Relaxed structures from a DFT study of Ga on Si's site at the Lomer edge dislocation in Si (Fd-3m)

They can include metastable forms and reference structures, such as a clean host or a free molecule. Learned potentials proposed many of the starting structures, and made any amorphous part.

The defect in the dipole's cell (GaSi559, charge -1), relaxed in r2SCAN:
560
Lattice="19.118 -19.3038 -1.9265 19.1181 19.3038 1.9234 0 0 15.3992" pbc="T T T"
Si 19.198 -17.247 -0.001
Si 21.215 -15.864 -0.002
Si 17.389 -15.84 -0.002
Si 15.89 -11.691 0.009
Si 19.628 -11.73 -0.004
Si 23.471 -11.742 0.007
Si 12.129 -11.555 -0.001
Si 25.448 -10.369 -0.004
Si 10.196 -10.291 -0.001
Si 14.053 -10.294 -0.003
Si 17.767 -10.325 -0.011
Si 21.566 -10.35 -0.012
Si 8.275 -6.471 -0.001
Si 12.119 -6.471 -0.002
Si 15.836 -6.311 -0.009
Si 19.522 -6.179 0.013
Si 23.384 -6.17 -0.009
Si 27.347 -6.034 -0.004
Si 31.274 -6.033 -0.003
Si 10.197 -5.239 -0.001
Si 6.492 -5.023 0
Si 13.906 -5.026 -0.002
Si 17.584 -4.807 0.013
Si 21.382 -4.801 0.013
Si 25.278 -4.744 -0.003
Si 33.336 -4.739 -0.002
Si 29.309 -4.571 -0.002
Si 9.004 -1.246 -0.001
Si 11.386 -1.246 -0.001
Si 5.411 -0.765 0
Si 14.976 -0.765 -0.003
Si 1.539 -0.708 0
Si 18.849 -0.713 -0.002
Si 22.721 -0.668 -0.002
Si 35.903 -0.665 -0.003
Si 26.661 -0.544 -0.003
Si 31.96 -0.543 -0.003
Si 18.848 -18.592 1.923
Si 17.579 -14.485 1.924
Si 21.393 -14.495 1.924
Si 19.531 -13.102 1.918
Si 23.401 -13.143 1.926
Si 15.817 -13.001 1.929
Si 10.198 -9.01 1.923
Si 14.055 -9.008 1.921
Si 17.79 -8.983 1.913
Si 21.542 -8.953 1.913
Si 25.443 -8.933 1.921
Si 29.309 -8.925 1.922
Si 8.265 -7.747 1.924
Si 12.131 -7.746 1.922
Si 15.9 -7.621 1.919
Si 23.462 -7.568 1.918
Si 19.624 -7.542 1.923
Si 27.371 -7.483 1.921
Si 10.195 -3.992 1.924
Si 6.584 -3.722 1.924
Si 13.808 -3.722 1.921
Si 17.378 -3.45 1.926
Si 21.225 -3.426 1.925
Si 25.159 -3.341 1.921
Si 33.462 -3.341 1.923
Si 29.311 -3.109 1.922
Si 8.507 -2.478 1.924
Si 11.885 -2.479 1.924
Si 4.987 -2.099 1.925
Si 15.398 -2.089 1.929
Si 19.197 -2.053 1.925
Si 23.058 -2.01 1.931
Si 35.568 -2.019 1.922
Si 27.054 -1.894 1.923
Si 31.566 -1.894 1.922
Si 7.939 1.894 1.924
Si 12.447 1.895 1.924
Si 3.937 2.022 1.925
Si 16.45 2.021 1.923
Si 20.308 2.055 1.923
Si 24.105 2.101 1.923
Si 34.521 2.101 1.922
Si 27.623 2.48 1.921
Si 31 2.477 1.923
Si 10.194 3.111 1.924
Si 6.045 3.342 1.924
Si 14.343 3.342 1.924
Si 18.29 3.437 1.924
Si 22.117 3.462 1.924
Si 25.701 3.725 1.922
Si 32.921 3.722 1.922
Si 29.312 3.994 1.923
Si 8.256 7.485 1.925
Si 12.13 7.484 1.924
Si 16.037 7.57 1.924
Si 19.879 7.564 1.923
Si 23.613 7.625 1.922
Si 27.382 7.749 1.922
Si 10.194 8.927 1.924
Si 14.057 8.935 1.924
Si 17.955 8.957 1.924
Si 21.723 8.986 1.923
Si 25.457 9.011 1.923
Si 23.681 12.995 1.923
Si 16.111 13.138 1.924
Si 19.976 13.11 1.924
Si 18.112 14.499 1.924
Si 21.928 14.488 1.924
Si 19.198 -17.249 3.849
Si 21.215 -15.866 3.848
Si 17.389 -15.841 3.848
Si 15.896 -11.68 3.848
Si 19.627 -11.738 3.846
Si 23.465 -11.733 3.846
Si 12.129 -11.555 3.848
Si 25.445 -10.368 3.846
Si 10.198 -10.29 3.849
Si 14.053 -10.291 3.847
Si 17.783 -10.314 3.842
Si 21.549 -10.34 3.841
Si 8.276 -6.472 3.849
Si 12.119 -6.471 3.848
Si 15.83 -6.311 3.846
Si 23.391 -6.167 3.845
Si 27.346 -6.034 3.847
Si 31.272 -6.034 3.847
Si 10.197 -5.239 3.849
Si 6.492 -5.024 3.849
Si 13.903 -5.022 3.848
Si 17.58 -4.813 3.847
Si 21.39 -4.804 3.847
Si 25.283 -4.739 3.847
Si 33.335 -4.739 3.847
Si 29.309 -4.571 3.847
Si 9.004 -1.246 3.849
Si 11.386 -1.245 3.849
Si 5.411 -0.765 3.85
Si 1.539 -0.709 3.85
Si 18.849 -0.708 3.848
Si 35.902 -0.665 3.847
Si 26.662 -0.542 3.848
Si 31.96 -0.543 3.847
Si 7.547 0.543 3.849
Si 3.604 0.668 3.85
Si 16.783 0.669 3.849
Si 20.656 0.714 3.849
Si 34.095 0.768 3.847
Si 28.119 1.247 3.847
Si 30.501 1.245 3.848
Si 10.193 4.573 3.849
Si 14.217 4.74 3.849
Si 18.112 4.809 3.848
Si 21.929 4.819 3.848
Si 25.61 5.028 3.846
Si 29.313 5.239 3.848
Si 8.231 6.035 3.849
Si 12.155 6.036 3.849
Si 16.109 6.168 3.849
Si 19.976 6.197 3.848
Si 23.681 6.313 3.847
Si 27.393 6.475 3.847
Si 31.233 6.473 3.847
Si 17.955 10.348 3.849
Si 21.724 10.322 3.848
Si 25.459 10.295 3.848
Si 14.056 10.371 3.849
Si 16.037 11.735 3.849
Si 19.879 11.742 3.848
Si 23.614 11.682 3.848
Si 12.129 11.822 3.849
Si 22.118 15.845 3.849
Si 18.291 15.869 3.849
Si 20.309 17.252 3.848
Si 19.529 -6.2 3.853
Si 14.971 -0.76 3.851
Si 22.725 -0.658 3.852
Si 12.839 0.548 3.85
Si 24.531 0.774 3.851
Si 6.172 4.735 3.853
Si 33.011 5.017 3.852
Si 18.849 -18.593 5.773
Si 17.579 -14.484 5.773
Si 21.393 -14.494 5.773
Si 19.53 -13.103 5.773
Si 23.394 -13.134 5.772
Si 15.826 -12.991 5.774
Si 10.198 -9.01 5.774
Si 14.054 -9.009 5.773
Si 17.786 -8.985 5.773
Si 21.548 -8.957 5.772
Si 25.444 -8.933 5.772
Si 29.309 -8.925 5.772
Si 8.265 -7.747 5.774
Si 12.131 -7.745 5.774
Si 15.898 -7.62 5.773
Si 19.627 -7.557 5.773
Si 23.464 -7.567 5.772
Si 27.371 -7.482 5.772
Si 10.196 -3.993 5.774
Si 6.584 -3.723 5.774
Si 13.808 -3.722 5.773
Si 17.388 -3.46 5.773
Si 21.215 -3.436 5.773
Si 25.159 -3.341 5.772
Si 33.462 -3.341 5.772
Si 29.31 -3.109 5.772
Si 8.507 -2.48 5.773
Si 11.885 -2.479 5.774
Si 4.988 -2.099 5.774
Si 15.402 -2.095 5.773
Si 19.197 -2.052 5.773
Si 23.053 -2.017 5.773
Si 35.568 -2.02 5.772
Si 27.053 -1.893 5.772
Si 31.566 -1.895 5.772
Si 7.94 1.893 5.776
Si 12.445 1.898 5.774
Si 3.937 2.021 5.775
Si 16.45 2.023 5.774
Si 20.309 2.058 5.773
Si 24.108 2.109 5.773
Si 34.521 2.1 5.772
Si 27.622 2.481 5.772
Si 30.998 2.475 5.775
Si 10.193 3.112 5.774
Si 6.046 3.339 5.776
Si 14.342 3.343 5.774
Si 18.29 3.439 5.774
Si 22.117 3.465 5.774
Si 25.703 3.73 5.773
Si 32.919 3.718 5.776
Si 29.312 3.993 5.773
Si 8.254 7.485 5.774
Si 12.129 7.485 5.774
Si 16.036 7.571 5.774
Si 19.879 7.564 5.773
Si 23.614 7.626 5.773
Si 27.383 7.75 5.773
Si 10.191 8.928 5.774
Si 14.056 8.935 5.774
Si 17.955 8.957 5.774
Si 21.724 8.986 5.773
Si 25.459 9.012 5.773
Si 23.682 12.994 5.773
Si 16.11 13.138 5.774
Si 19.976 13.11 5.773
Si 18.112 14.498 5.773
Si 21.929 14.488 5.773
Si 19.198 -17.249 7.697
Si 21.215 -15.866 7.697
Si 17.389 -15.841 7.698
Si 15.896 -11.68 7.699
Si 19.627 -11.738 7.7
Si 23.465 -11.733 7.698
Si 12.129 -11.555 7.699
Si 25.445 -10.368 7.698
Si 10.198 -10.29 7.699
Si 14.053 -10.291 7.7
Si 17.783 -10.314 7.704
Si 21.549 -10.341 7.703
Si 8.276 -6.472 7.699
Si 12.119 -6.471 7.699
Si 15.83 -6.311 7.701
Si 19.529 -6.2 7.693
Si 23.391 -6.167 7.699
Si 27.346 -6.034 7.698
Si 31.272 -6.034 7.697
Si 10.197 -5.239 7.699
Si 6.492 -5.024 7.699
Si 13.903 -5.022 7.699
Si 17.58 -4.813 7.699
Si 21.39 -4.804 7.699
Si 25.283 -4.739 7.697
Si 33.335 -4.739 7.697
Si 29.309 -4.571 7.697
Si 9.005 -1.248 7.699
Si 11.386 -1.246 7.699
Si 5.411 -0.766 7.699
Si 14.971 -0.76 7.695
Si 1.54 -0.71 7.699
Si 18.849 -0.709 7.698
Si 22.725 -0.658 7.694
Si 35.903 -0.667 7.697
Si 26.661 -0.543 7.697
Si 31.96 -0.545 7.697
Si 7.548 0.541 7.699
Si 12.839 0.547 7.697
Si 3.604 0.667 7.699
Si 16.783 0.669 7.697
Si 20.656 0.714 7.696
Si 24.53 0.774 7.695
Si 34.095 0.766 7.696
Si 28.117 1.246 7.696
Si 30.498 1.241 7.698
Si 10.192 4.573 7.699
Si 6.168 4.741 7.699
Si 14.217 4.741 7.699
Si 18.111 4.809 7.699
Si 21.929 4.82 7.699
Si 25.61 5.029 7.699
Si 33.017 5.023 7.697
Si 29.314 5.24 7.698
Si 8.23 6.037 7.699
Si 12.155 6.036 7.699
Si 16.109 6.168 7.699
Si 19.976 6.197 7.699
Si 23.681 6.314 7.698
Si 27.394 6.476 7.698
Si 31.234 6.474 7.697
Si 17.955 10.348 7.699
Si 21.724 10.322 7.698
Si 25.459 10.295 7.698
Si 14.056 10.371 7.699
Si 16.036 11.735 7.699
Si 19.879 11.742 7.698
Si 23.614 11.682 7.698
Si 12.128 11.822 7.699
Si 22.118 15.844 7.698
Si 18.291 15.869 7.698
Si 20.309 17.251 7.698
Si 18.848 -18.592 9.623
Si 17.579 -14.485 9.622
Si 21.393 -14.495 9.622
Si 19.531 -13.103 9.627
Si 23.401 -13.142 9.619
Si 15.818 -13.001 9.619
Si 10.198 -9.01 9.624
Si 14.055 -9.008 9.626
Si 17.79 -8.983 9.633
Si 21.542 -8.953 9.631
Si 25.443 -8.933 9.624
Si 29.309 -8.925 9.622
Si 8.265 -7.747 9.624
Si 12.131 -7.746 9.625
Si 15.899 -7.621 9.628
Si 23.462 -7.568 9.626
Si 19.624 -7.543 9.622
Si 27.371 -7.483 9.623
Si 10.196 -3.993 9.624
Si 6.584 -3.722 9.624
Si 13.809 -3.722 9.626
Si 17.378 -3.45 9.62
Si 21.225 -3.426 9.62
Si 25.159 -3.342 9.623
Si 33.462 -3.341 9.622
Si 29.31 -3.109 9.622
Si 8.507 -2.479 9.624
Si 11.885 -2.48 9.624
Si 4.987 -2.099 9.624
Si 15.398 -2.089 9.617
Si 19.197 -2.053 9.621
Si 23.058 -2.01 9.615
Si 35.568 -2.02 9.622
Si 27.053 -1.894 9.622
Si 31.566 -1.895 9.622
Si 7.94 1.892 9.622
Si 12.448 1.895 9.624
Si 3.937 2.021 9.623
Si 16.45 2.021 9.623
Si 20.308 2.055 9.623
Si 24.105 2.101 9.623
Si 34.52 2.099 9.621
Si 27.622 2.48 9.621
Si 30.998 2.475 9.621
Si 10.194 3.11 9.623
Si 6.046 3.339 9.621
Si 14.343 3.342 9.624
Si 18.29 3.437 9.623
Si 22.117 3.462 9.623
Si 25.7 3.725 9.623
Si 32.919 3.718 9.619
Si 29.312 3.993 9.622
Si 8.254 7.485 9.624
Si 12.129 7.484 9.624
Si 16.036 7.571 9.624
Si 19.879 7.564 9.624
Si 23.614 7.626 9.623
Si 27.384 7.75 9.623
Si 10.191 8.928 9.624
Si 14.056 8.935 9.624
Si 17.955 8.957 9.624
Si 21.724 8.986 9.623
Si 25.458 9.012 9.623
Si 23.682 12.994 9.623
Si 16.11 13.138 9.624
Si 19.976 13.11 9.623
Si 18.112 14.498 9.623
Si 21.929 14.488 9.623
Si 19.198 -17.247 11.548
Si 21.215 -15.864 11.548
Si 17.389 -15.84 11.548
Si 15.891 -11.691 11.539
Si 19.628 -11.731 11.549
Si 23.47 -11.741 11.538
Si 12.129 -11.555 11.548
Si 25.448 -10.37 11.549
Si 10.196 -10.291 11.549
Si 8.275 -6.471 11.549
Si 12.119 -6.471 11.55
Si 19.521 -6.179 11.532
Si 27.347 -6.034 11.548
Si 31.273 -6.033 11.547
Si 10.197 -5.239 11.549
Si 6.492 -5.023 11.549
Si 13.907 -5.027 11.549
Si 17.584 -4.808 11.533
Si 21.381 -4.802 11.532
Si 25.278 -4.744 11.547
Si 33.336 -4.739 11.547
Si 29.309 -4.571 11.547
Si 9.005 -1.246 11.548
Si 11.387 -1.246 11.549
Si 5.411 -0.766 11.549
Si 14.976 -0.765 11.549
Si 1.539 -0.709 11.549
Si 18.848 -0.713 11.548
Si 22.721 -0.668 11.548
Si 35.902 -0.666 11.546
Si 26.661 -0.544 11.548
Si 31.96 -0.544 11.547
Si 7.547 0.543 11.549
Si 12.843 0.544 11.549
Si 3.604 0.668 11.549
Si 16.785 0.667 11.548
Si 20.656 0.71 11.547
Si 24.527 0.767 11.548
Si 34.095 0.767 11.546
Si 28.118 1.245 11.546
Si 30.5 1.244 11.548
Si 10.193 4.572 11.548
Si 6.172 4.735 11.545
Si 14.218 4.74 11.549
Si 18.112 4.807 11.548
Si 21.928 4.818 11.548
Si 25.609 5.026 11.547
Si 33.011 5.017 11.542
Si 29.313 5.239 11.547
Si 8.232 6.035 11.548
Si 12.156 6.035 11.548
Si 16.109 6.167 11.549
Si 19.976 6.196 11.548
Si 23.68 6.312 11.547
Si 27.392 6.474 11.547
Si 31.233 6.473 11.546
Si 17.955 10.348 11.549
Si 21.724 10.322 11.548
Si 25.458 10.295 11.548
Si 14.056 10.371 11.549
Si 16.037 11.735 11.549
Si 19.879 11.742 11.548
Si 23.614 11.682 11.548
Si 12.129 11.822 11.549
Si 22.118 15.844 11.548
Si 18.291 15.869 11.548
Si 20.309 17.251 11.548
Si 14.053 -10.294 11.55
Si 17.768 -10.325 11.557
Si 21.565 -10.349 11.556
Si 15.836 -6.311 11.555
Si 23.384 -6.169 11.553
Si 18.849 -18.591 13.473
Si 17.579 -14.483 13.473
Si 21.393 -14.493 13.472
Si 19.531 -13.101 13.472
Si 23.397 -13.134 13.472
Si 15.824 -12.992 13.473
Si 10.189 -9.01 13.473
Si 14.043 -9.004 13.473
Si 17.773 -9 13.472
Si 21.568 -8.968 13.472
Si 25.46 -8.929 13.472
Si 29.319 -8.924 13.472
Si 8.259 -7.746 13.474
Si 12.119 -7.748 13.473
Si 15.896 -7.639 13.473
Ga 19.634 -7.556 13.473
Si 23.474 -7.588 13.471
Si 27.385 -7.484 13.472
Si 10.196 -3.993 13.474
Si 6.584 -3.722 13.474
Si 13.809 -3.723 13.473
Si 17.39 -3.467 13.472
Si 21.211 -3.447 13.472
Si 25.156 -3.344 13.472
Si 33.462 -3.341 13.472
Si 29.309 -3.109 13.472
Si 8.507 -2.479 13.473
Si 11.886 -2.48 13.474
Si 4.987 -2.099 13.474
Si 15.407 -2.1 13.473
Si 19.197 -2.057 13.473
Si 23.047 -2.025 13.472
Si 35.568 -2.019 13.472
Si 27.051 -1.896 13.472
Si 31.565 -1.894 13.472
Si 7.939 1.894 13.473
Si 12.448 1.894 13.473
Si 3.937 2.022 13.474
Si 16.451 2.02 13.473
Si 20.308 2.053 13.473
Si 24.105 2.101 13.473
Si 34.521 2.101 13.471
Si 27.622 2.48 13.471
Si 30.999 2.477 13.472
Si 10.194 3.11 13.473
Si 6.045 3.342 13.473
Si 14.344 3.341 13.473
Si 18.291 3.436 13.473
Si 22.117 3.461 13.473
Si 25.7 3.724 13.472
Si 32.921 3.721 13.472
Si 29.312 3.993 13.472
Si 8.256 7.484 13.473
Si 12.13 7.484 13.473
Si 16.037 7.57 13.473
Si 19.879 7.563 13.473
Si 23.613 7.625 13.472
Si 27.382 7.749 13.472
Si 10.194 8.927 13.474
Si 14.057 8.935 13.473
Si 17.955 8.957 13.473
Si 21.723 8.985 13.473
Si 25.457 9.011 13.472
Si 23.681 12.995 13.473
Si 16.111 13.138 13.474
Si 19.976 13.11 13.473
Si 18.112 14.498 13.473
Si 21.928 14.488 13.473
Si 7.547 0.543 15.399
Si 12.843 0.544 15.398
Si 3.604 0.669 15.399
Si 16.785 0.667 15.398
Si 20.656 0.71 15.398
Si 24.527 0.767 15.397
Si 34.095 0.768 15.396
Si 28.118 1.245 15.396
Si 30.5 1.245 15.397
Si 10.192 4.573 15.398
Si 6.168 4.74 15.398
Si 14.217 4.74 15.398
Si 18.112 4.807 15.398
Si 21.929 4.818 15.398
Si 25.609 5.026 15.397
Si 33.016 5.023 15.397
Si 29.314 5.24 15.397
Si 8.231 6.036 15.398
Si 12.155 6.036 15.398
Si 16.11 6.167 15.398
Si 19.976 6.196 15.398
Si 23.68 6.312 15.397
Si 27.393 6.474 15.397
Si 31.234 6.474 15.396
Si 17.956 10.348 15.398
Si 21.723 10.321 15.397
Si 25.455 10.295 15.397
Si 14.06 10.371 15.398
Si 16.039 11.735 15.399
Si 19.879 11.742 15.398
Si 23.612 11.682 15.397
Si 12.135 11.822 15.399
Si 22.118 15.844 15.398
Si 18.291 15.869 15.398
Si 20.309 17.252 15.398
